Relaxed point defects in NiVO4 (Cmcm)

Each is one defect in a periodic cell, named by the atoms that it adds and removes. Nearby atoms may have rearranged, and its site needn't be the most stable one. Unless it was free, the lattice is the bulk crystal's, which may come from another functional.

One O vacancy (Ni16O63V16, net moment 18 μB), relaxed in r2SCAN+U:
95
Lattice="-11.0468 0 0 5.5234 -8.0962 5.9907 22.0936 16.1924 0" pbc="T T T"
Ni 11.061 8.135 0
Ni 13.799 12.188 0.015
O -5.489 1.949 0.161
O 0.072 1.881 0.174
O 8.348 5.944 0.162
O 2.787 6.048 0.16
O 5.539 10.047 0.16
O 11.048 10.03 0.155
O 19.329 14.031 0.155
O 13.819 14.124 0.17
V -2.749 -1.163 1.498
V -8.249 -1.095 1.498
O -6.784 -0.133 1.498
O -4.174 -0.138 1.498
O -1.326 -0.117 1.498
O 1.346 0.081 1.498
V 1.107 2.157 1.498
V 5.608 2.93 1.498
O 1.453 3.827 1.498
O 4.171 3.935 1.498
O 7.156 3.913 1.498
V 8.317 6.937 1.498
V 2.782 7.007 1.498
O 6.848 7.945 1.498
O 4.293 7.991 1.498
O 9.756 7.968 1.498
O 12.336 8.007 1.498
V 11.029 11.004 1.498
V 16.566 11.017 1.498
O 9.533 12.023 1.498
O 12.463 12.024 1.498
O 15.076 12.027 1.498
O 18.051 12.026 1.498
O -2.765 -2.161 2.84
O 2.772 -2.069 2.826
O 0.072 1.881 2.821
O 5.558 1.949 2.835
O 8.348 5.944 2.833
O 13.834 6.048 2.836
O 11.048 10.03 2.84
O 16.586 10.047 2.835
Ni -2.767 -4.012 2.998
Ni 2.753 -4.004 2.98
Ni -0.028 0.043 3.004
Ni 5.555 0.04 3
O 2.703 2.072 2.998
Ni 13.88 4.11 3.01
Ni 11.061 8.135 2.995
Ni 16.599 8.125 2.997
O 0.011 -1.798 3.096
Ni 8.256 4.091 3.088
O 11.083 6.223 3.138
O 13.82 10.257 3.148
O 5.529 -1.867 3.178
O 8.358 2.228 3.153
O 16.588 6.2 3.196
O 19.336 10.334 3.2
O -1.44 -3.863 4.414
O 1.432 -3.856 4.404
V 0 -2.822 4.424
O 4.056 -3.857 4.506
O 7.01 -3.866 4.461
V 5.542 -2.852 4.508
O 4.213 0.21 4.517
O 6.839 0.208 4.493
O 9.769 0.193 4.508
O 12.395 0.19 4.527
V 8.311 1.217 4.488
V 13.817 1.209 4.465
O 9.58 4.239 4.48
O 12.534 4.23 4.525
V 11.066 5.244 4.478
O 15.292 8.289 4.478
O 17.918 8.286 4.459
O 20.783 8.306 4.469
O 23.409 8.305 4.493
V 19.34 9.305 4.521
V 24.881 9.313 4.498
O 15.131 4.233 4.572
O 18.002 4.24 4.582
V 16.57 5.274 4.562
O 2.834 -5.868 5.833
O 5.559 -1.873 5.848
O 11.064 -1.896 5.79
O 8.297 2.161 5.838
O 13.813 2.238 5.786
O 22.099 6.229 5.808
Ni 2.732 -4.005 5.898
O 16.582 6.299 5.89
Ni 0.032 -8.057 5.986
Ni 5.495 -8.054 5.982
O 8.226 -6.024 5.988
Ni 8.357 -3.986 5.976
Ni 11.075 0.029 5.989
Ni 13.804 4.085 5.988
